Relaxed structures: P-3m1 MgBr2(0001) on P63/mmc BN(0001)

3 cells of MgBr2(0001) on 7 of BN(0001), with [01-10] along [5-4-10]; the film is strained by +0.0% and +0.0% in the plane and +0.5% along its normal. The learned potential PET-MAD placed the film on the substrate, for up to three pairs of terminations. DFT then relaxed up to 6 Å on each side of the interface, with the rest of the substrate held and the rest of the film rigid, and the same atoms of each slab alone.

The strained slab of P-3m1 MgBr2(0001) alone (18 Br and 9 Mg atoms), relaxed in r2SCAN+rVV10:
27
Lattice="-1.2511 6.5011 0 -5.0046 -4.3341 0 0 0 28.8" pbc="T T F"
Br -2.222 -1.571 6.596
Br -4.726 1.32 6.598
Br -0.973 2.041 6.598
Mg -4.309 -0.845 8.1
Mg -0.557 -0.123 8.104
Mg -3.059 2.767 8.101
Br -3.893 -3.014 9.602
Br -2.64 0.597 9.601
Br -1.387 4.209 9.601
Br -2.216 -1.556 12.896
Br -4.718 1.333 12.896
Br -0.965 2.055 12.896
Mg -4.301 -0.834 14.395
Mg -0.548 -0.111 14.395
Mg -3.05 2.778 14.395
Br -3.885 -3.001 15.894
Br -2.634 0.611 15.894
Br -1.383 4.223 15.894
Br -2.219 -1.558 19.201
Br -4.722 1.331 19.201
Br -0.968 2.053 19.201
Mg -4.307 -0.836 20.699
Mg -0.553 -0.113 20.699
Mg -3.056 2.776 20.699
Br -3.888 -3.001 22.204
Br -2.636 0.61 22.204
Br -1.385 4.222 22.204
